Relaxed surfaces of Ti3P (Cmcm)

Miller indices refer to the conventional cell with roughly a = 3.4 Å, b = 9.6 Å, c = 7.6 Å. A slab's termination, or an adsorbate's site, needn't be the most stable one. Unless it was free, the lattice is the bulk crystal's, which may come from another functional.

A (130) slab (10 P and 30 Ti atoms), relaxed in r2SCAN:
40
Lattice="6.954 0 0 0 7.6808 0 0 0 25.3542" pbc="T T F"
P 1.621 5.761 7.327
Ti 6.546 4.305 7.824
Ti 6.546 7.216 7.824
Ti 4.092 5.761 7.966
Ti 2.403 0.362 8.202
Ti 2.403 3.478 8.202
P 0.435 1.92 8.468
Ti 4.781 1.92 8.621
P 6.06 5.761 9.722
Ti 1.675 5.761 9.907
Ti 4.192 4.169 10.195
Ti 4.192 7.352 10.195
Ti 6.918 0.364 10.478
Ti 6.918 3.476 10.478
Ti 2.486 1.92 10.748
P 5.076 1.92 11.093
P 3.632 5.761 12.028
Ti 6.224 5.761 12.28
Ti 1.761 4.173 12.45
Ti 1.761 7.348 12.45
Ti 4.474 0.333 12.905
Ti 4.474 3.507 12.905
Ti 0.011 1.92 13.074
P 2.603 1.92 13.327
P 1.159 5.761 14.261
Ti 3.748 5.761 14.606
Ti 6.271 4.205 14.876
Ti 6.271 7.317 14.876
Ti 2.042 0.329 15.159
Ti 2.042 3.512 15.159
Ti 4.56 1.92 15.448
P 0.175 1.92 15.633
Ti 1.454 5.761 16.734
P 5.799 5.761 16.886
Ti 3.832 4.203 17.152
Ti 3.832 7.319 17.152
Ti 2.143 1.92 17.388
Ti 6.643 0.465 17.531
Ti 6.643 3.376 17.531
P 4.614 1.92 18.027

A (112) slab (10 P and 30 Ti atoms), relaxed in r2SCAN:
40
Lattice="5.0749 0 0 2.2271 9.9621 0 0 0 25.6221" pbc="T T F"
P 4.13 9.935 7.302
Ti 3.26 2.017 7.387
Ti 4.393 7.512 7.798
Ti 4.583 4.564 8.004
Ti 1.852 6.447 8.008
Ti 6.723 9.334 8.15
P 2.127 3.992 8.379
Ti 0.669 1.911 8.46
P 2.963 7.885 9.798
Ti 4.387 9.92 9.804
Ti 3.431 2.551 10.182
Ti 3.267 5.463 10.24
Ti 5.769 4.372 10.479
Ti 5.61 7.283 10.477
P 1.003 1.952 10.935
Ti 6.881 9.875 10.933
P 1.841 5.851 12.228
Ti 3.271 7.897 12.279
Ti 2.311 0.529 12.662
Ti 2.159 3.422 12.688
Ti 4.65 2.362 12.934
Ti 4.498 5.254 12.96
Ti 5.765 7.849 13.343
P 7.195 9.895 13.394
P 5.806 3.832 14.687
Ti 2.155 5.871 14.689
Ti 1.04 1.412 15.143
Ti 3.426 8.463 15.145
Ti 3.542 0.321 15.382
Ti 3.378 3.233 15.44
Ti 4.649 5.826 15.818
P 6.073 7.861 15.824
P 4.682 1.791 17.243
Ti 1.065 3.873 17.162
Ti 2.313 6.412 17.472
Ti 2.227 1.22 17.618
Ti 2.109 9.298 17.614
Ti 4.644 8.233 17.824
Ti 3.549 3.766 18.235
P 4.906 5.811 18.321

A (132) slab (12 P and 36 Ti atoms), relaxed in r2SCAN:
48
Lattice="6.954 0 0 -2.0782 8.9683 0 0 0 25.8846" pbc="T T F"
Ti 0.579 1.357 7.594
P 3.048 1.449 7.554
Ti 4.464 7.643 7.769
Ti 4.92 2.934 7.952
Ti 2.033 3.779 8.011
P 4.078 5.206 8.306
Ti 0.281 8.015 8.259
Ti -0.41 5.144 8.872
Ti 4.923 0.298 9.337
Ti 2.174 6.398 9.504
P 0.555 0.051 9.63
Ti 2.37 1.709 9.951
Ti -0.291 2.487 9.969
Ti 4.803 6.749 10.308
P 1.561 4.119 10.375
Ti 4.136 3.937 10.572
Ti 0.376 8.006 11.28
P 2.944 7.872 11.524
Ti -0.332 5.203 11.631
Ti -0.067 0.505 11.976
Ti 4.209 1.297 11.964
Ti 2.39 5.568 12.281
P 6.061 2.892 12.365
Ti 1.701 2.763 12.566
Ti 4.893 6.808 13.318
P 0.533 6.68 13.519
Ti 4.205 4.003 13.603
Ti 1.785 0.098 13.909
Ti 2.385 8.275 13.92
Ti -0.028 4.369 14.254
P 3.651 1.699 14.361
Ti 6.219 1.565 14.605
Ti 2.458 5.634 15.313
P 5.033 5.452 15.509
Ti 1.792 2.822 15.576
Ti -0.069 7.085 15.915
Ti 4.224 7.862 15.934
P 1.163 0.552 16.255
Ti 4.421 3.174 16.38
Ti 3.749 0.305 16.548
Ti 0.05 4.427 17.013
Ti 6.313 1.557 17.626
P 2.517 4.365 17.579
Ti 4.561 5.792 17.874
Ti 1.674 6.637 17.932
Ti 2.13 1.929 18.115
P 3.546 8.123 18.331
Ti -0.938 8.214 18.291

A (023) slab (10 P and 30 Ti atoms), relaxed in r2SCAN:
40
Lattice="3.3619 0 0 1.6809 16.2896 0 0 0 25.0143" pbc="T T F"
P 1.681 15.755 7.507
Ti 3.362 11.257 7.684
Ti 3.362 3.418 7.771
Ti 3.362 8.279 7.857
Ti 1.681 5.608 8.221
Ti 3.362 14.11 8.198
Ti 1.681 1.03 8.472
P 1.681 9.887 8.761
P 1.681 3.494 9.583
Ti 1.681 12.25 9.862
Ti 1.681 7.646 9.987
Ti 1.681 15.576 10.01
Ti 3.362 5.223 10.482
Ti 3.362 9.877 10.533
Ti 3.362 1.987 10.606
P 3.362 13.966 10.83
P 3.362 7.67 11.852
Ti 1.681 0.249 12.178
Ti 1.681 3.539 12.181
Ti 3.362 11.879 12.322
Ti 1.681 14.058 12.692
Ti 1.681 6.109 12.833
Ti 1.681 9.398 12.836
P 3.362 1.978 13.162
P 1.681 11.971 14.184
Ti 3.362 7.661 14.408
Ti 3.362 4.425 14.532
Ti 1.681 16.06 14.481
Ti 1.681 2.001 15.027
Ti 3.362 10.361 15.004
Ti 3.362 13.687 15.152
P 1.681 6.153 15.432
P 3.362 16.05 16.253
Ti 1.681 8.617 16.542
Ti 1.681 4.04 16.793
Ti 1.681 11.827 16.816
Ti 3.362 1.369 17.157
Ti 3.362 6.23 17.243
Ti 1.681 14.68 17.33
P 3.362 10.182 17.507

A (113) slab (12 P and 36 Ti atoms), relaxed in r2SCAN:
48
Lattice="5.0749 0 0 -1.7342 12.2293 0 0 0 25.8958" pbc="T T F"
Ti 3.42 1.269 7.672
Ti 2.833 10.715 7.675
P 0.926 0.588 7.874
Ti 0.682 3.065 7.98
Ti 3.265 4.178 7.962
P 3.053 6.676 7.959
Ti -0.623 8.716 8.373
Ti 0.535 5.9 8.662
Ti 0.558 11.143 9.322
Ti 1.852 8.396 9.41
Ti 4.62 0.548 10.006
Ti 2.117 1.706 9.967
P 1.832 4.158 9.988
P 3.271 10.324 9.982
Ti 3.289 6.126 10.397
Ti 4.474 3.417 10.545
Ti -0.498 8.573 11.258
Ti 0.705 5.873 11.49
P 2.13 7.874 11.869
P 0.708 1.67 11.989
Ti 1.799 10.332 11.995
Ti -0.695 11.416 11.981
Ti 2.157 3.661 12.423
Ti 3.375 0.941 12.589
Ti 3.434 6.126 13.306
Ti -0.423 3.406 13.473
P 1.026 5.397 13.907
Ti 0.695 7.881 13.915
Ti 3.276 8.964 13.901
P 2.945 11.423 14.026
Ti 1.03 1.194 14.406
Ti 0.498 10.723 14.637
Ti 2.335 3.65 15.351
Ti 3.52 0.941 15.499
P -0.098 2.909 15.908
Ti -0.383 5.361 15.929
Ti 2.189 6.519 15.89
P 1.804 8.973 15.914
Ti 3.223 10.901 16.486
Ti -0.558 8.153 16.574
Ti 1.199 1.167 17.233
Ti 0.623 10.58 17.523
P 3.756 0.391 17.936
Ti 3.544 2.889 17.934
Ti 1.052 4.002 17.916
P 0.808 6.479 18.022
Ti 3.389 5.798 18.224
Ti 2.242 8.582 18.22

A (012) slab (12 P and 36 Ti atoms), relaxed in r2SCAN with the first 20 atoms held:
48
Lattice="3.3619 0 0 0 20.6362 0 0 0 25.5541" pbc="T T F"
Ti 0 13.006 10.914
P 0 8.815 10.953
Ti 1.681 15.245 11.114
P 1.681 19.437 11.075
Ti 1.681 4.686 11.715
Ti 1.681 10.658 11.692
Ti 1.681 1.402 12.118
Ti 1.681 7.374 12.095
P 1.681 13.259 12.736
Ti 1.681 17.451 12.697
P 0 3.245 12.857
Ti 0 19.689 12.896
Ti 0 9.13 13.498
Ti 0 15.102 13.475
Ti 0 5.846 13.901
Ti 0 11.818 13.878
Ti 0 1.259 14.479
P 0 17.704 14.518
P 1.681 7.689 14.64
Ti 1.681 3.498 14.679
Ti 0 4.139 7.397
P 0 0.162 7.518
Ti 1.681 6.293 7.569
Ti 1.681 16.373 8.21
Ti 1.681 1.822 8.312
Ti 1.681 19.245 8.408
Ti 1.681 13.276 8.729
Ti 1.681 8.534 9.14
P 1.681 4.387 9.177
Ti 0 10.8 9.382
P 0 15.052 9.354
Ti 0 6.221 9.869
Ti 0 0.259 10.026
Ti 0 2.979 10.329
Ti 0 17.57 10.255
Ti 1.681 13.499 15.274
Ti 1.681 19.563 15.353
Ti 1.681 10.332 15.605
Ti 1.681 16.235 15.578
P 1.681 1.455 16.241
Ti 1.681 5.736 16.217
Ti 0 7.956 16.435
P 0 12.104 16.437
Ti 0 3.22 16.864
Ti 0 17.875 17.186
Ti 0 14.754 17.267
Ti 0 0.13 17.375
P 1.681 16.324 18.105

A (011) slab (8 P and 24 Ti atoms), relaxed in r2SCAN:
32
Lattice="3.3619 0 0 0 12.2764 0 0 0 26.8882" pbc="T T F"
P 0 10.529 7.559
Ti 1.681 8.805 8.052
Ti 0 2.124 8.508
Ti 1.681 11.935 8.765
Ti 1.681 4.205 9.29
Ti 0 6.778 9.437
Ti 0 9.97 10.008
P 1.681 1.891 10.307
P 1.681 8.256 10.552
Ti 0 0.221 11.059
Ti 0 3.437 11.487
Ti 1.681 5.858 11.483
Ti 0 7.962 12.364
Ti 1.681 10.473 12.351
Ti 1.681 1.473 12.879
P 0 5.569 13.318
P 0 12.037 13.57
Ti 1.681 3.857 14.009
Ti 1.681 7.134 14.538
Ti 0 9.645 14.524
Ti 0 1.893 15.401
Ti 1.681 11.749 15.405
Ti 0 5.109 15.829
P 1.681 9.351 16.336
P 1.681 3.439 16.582
Ti 0 7.637 16.88
Ti 0 10.829 17.451
Ti 1.681 1.125 17.598
Ti 1.681 5.672 18.124
Ti 0 3.207 18.381
Ti 1.681 8.802 18.836
P 0 7.078 19.329

A (010) slab (6 P and 18 Ti atoms), relaxed in r2SCAN:
24
Lattice="3.3619 0 0 0 7.6808 0 0 0 27.9204" pbc="T T F"
Ti 0 5.761 7.526
Ti 1.681 0.288 8.098
Ti 1.681 3.552 8.098
P 0 1.92 9.043
P 1.681 5.761 9.353
Ti 0 4.172 10.233
Ti 0 7.349 10.233
Ti 1.681 1.92 11.02
Ti 1.681 5.761 12.136
Ti 0 0.331 12.888
Ti 0 3.51 12.888
P 1.681 1.92 13.811
P 0 5.761 14.11
Ti 1.681 4.171 15.033
Ti 1.681 7.35 15.033
Ti 0 1.92 15.784
Ti 0 5.761 16.901
Ti 1.681 0.331 17.687
Ti 1.681 3.509 17.687
P 0 1.92 18.567
P 1.681 5.761 18.878
Ti 0 4.129 19.822
Ti 0 7.393 19.822
Ti 1.681 1.92 20.394

A (021) slab (6 P and 18 Ti atoms), relaxed in r2SCAN:
24
Lattice="3.3619 0 0 1.6809 9.0512 0 0 0 25.83" pbc="T T F"
Ti 1.681 8.992 7.652
Ti 3.362 6.588 7.877
P 1.681 4.832 8.035
Ti 1.681 2.17 8.12
Ti 3.362 3.909 9.545
P 3.362 1.39 9.77
Ti 3.362 8.601 9.792
Ti 1.681 6.283 10.321
Ti 1.681 2.396 11.425
Ti 3.362 0.098 11.982
P 3.362 7.319 12.029
Ti 3.362 4.755 12.167
Ti 1.681 6.459 13.663
Ti 3.362 2.065 13.848
P 1.681 3.896 13.801
Ti 3.362 8.818 14.405
Ti 3.362 4.931 15.509
Ti 1.681 2.613 16.038
P 3.362 0.773 16.06
Ti 1.681 7.305 16.285
Ti 3.362 9.044 17.71
P 3.362 6.383 17.795
Ti 1.681 4.626 17.953
Ti 3.362 2.222 18.178

A (001) slab (4 P and 12 Ti atoms), relaxed in r2SCAN with the first 5 atoms held:
16
Lattice="3.3619 0 0 1.6809 4.7884 0 0 0 28.4654" pbc="T T F"
Ti 1.681 1.318 12.787
Ti 3.362 3.47 13.435
Ti 3.362 0.572 15.031
P 1.681 2.558 15.031
Ti 3.362 3.47 16.627
P 1.681 2.507 7.329
Ti 3.362 0.684 7.528
Ti 3.362 3.417 8.898
Ti 1.681 1.28 9.624
P 3.362 2.24 11.19
Ti 1.681 4.197 11.178
Ti 1.681 1.325 17.288
P 3.362 2.232 18.874
Ti 1.681 4.204 18.904
Ti 1.681 1.314 20.442
Ti 3.362 3.446 21.07

A (025) slab (14 P and 42 Ti atoms), relaxed in r2SCAN with the first 23 atoms held:
56
Lattice="3.3619 0 0 1.6809 25.1438 0 0 0 26.1064" pbc="T T F"
P 3.362 24.646 11.107
Ti 1.681 5.419 11.328
Ti 1.681 18.221 11.402
Ti 3.362 20.468 11.443
Ti 1.681 8.127 11.517
P 1.681 14.043 11.738
Ti 1.681 2.172 11.963
Ti 3.362 15.933 12.345
P 3.362 4.062 12.569
Ti 3.362 9.978 12.791
Ti 3.362 22.78 12.865
Ti 1.681 25.028 12.905
Ti 3.362 12.686 12.979
P 3.362 18.602 13.201
Ti 3.362 6.731 13.426
Ti 1.681 20.493 13.807
P 1.681 8.622 14.032
Ti 3.362 2.196 14.328
Ti 1.681 14.538 14.254
Ti 1.681 4.443 14.368
Ti 1.681 17.246 14.442
P 1.681 23.162 14.664
Ti 1.681 11.291 14.888
P 3.362 0.605 7.436
Ti 1.681 2.221 8.163
Ti 3.362 21.376 8.47
Ti 3.362 24.27 8.463
P 1.681 4.963 8.776
Ti 3.362 18.349 9.195
Ti 3.362 6.67 9.536
P 1.681 20.147 9.703
Ti 3.362 0.889 9.95
Ti 3.362 3.657 10.049
Ti 3.362 13.642 9.969
Ti 1.681 15.879 10.03
P 3.362 9.467 10.276
Ti 1.681 22.728 10.412
Ti 1.681 11.312 10.952
Ti 3.362 25.081 15.352
P 3.362 13.179 15.484
Ti 1.681 6.757 15.739
Ti 3.362 19.042 15.706
Ti 3.362 9.04 15.818
Ti 3.362 21.779 15.813
P 1.681 2.51 16.069
Ti 3.362 15.837 16.381
Ti 3.362 4.323 16.568
P 1.681 17.713 16.953
Ti 3.362 11.347 17.197
Ti 3.362 1.277 17.307
Ti 1.681 13.57 17.26
Ti 1.681 23.539 17.311
Ti 1.681 20.337 17.637
P 3.362 22.05 18.308
Ti 1.681 15.912 18.687
Ti 3.362 18.079 18.711

A (041) slab (10 P and 30 Ti atoms), relaxed in r2SCAN:
40
Lattice="3.3619 0 0 1.6809 16.0907 0 0 0 25.7046" pbc="T T F"
Ti 1.681 13.968 7.457
P 3.362 0.385 7.942
Ti 1.681 2.141 8.223
Ti 1.681 10.851 8.277
Ti 3.362 8.469 8.373
Ti 3.362 4.58 8.578
P 3.362 12.681 8.725
Ti 3.362 15.191 9.204
Ti 1.681 6.551 9.647
P 1.681 9.08 10.109
Ti 3.362 1.224 10.524
Ti 3.362 10.865 10.49
Ti 1.681 3.588 10.579
Ti 1.681 13.261 10.614
P 3.362 5.373 11.068
Ti 3.362 7.88 11.481
Ti 3.362 15.358 11.925
P 1.681 1.786 12.428
Ti 1.681 9.94 12.786
Ti 3.362 12.318 12.837
Ti 3.362 3.565 12.867
Ti 1.681 5.943 12.918
P 1.681 14.097 13.277
Ti 3.362 0.524 13.779
Ti 3.362 8.002 14.223
P 3.362 10.509 14.637
Ti 1.681 2.622 15.091
Ti 1.681 12.294 15.125
Ti 3.362 5.018 15.215
Ti 3.362 14.658 15.181
P 1.681 6.803 15.596
Ti 1.681 9.332 16.057
Ti 3.362 0.691 16.5
P 3.362 3.201 16.98
Ti 3.362 11.303 17.126
Ti 3.362 7.414 17.331
Ti 1.681 5.031 17.428
Ti 1.681 13.742 17.482
P 3.362 15.498 17.762
Ti 1.681 1.915 18.248
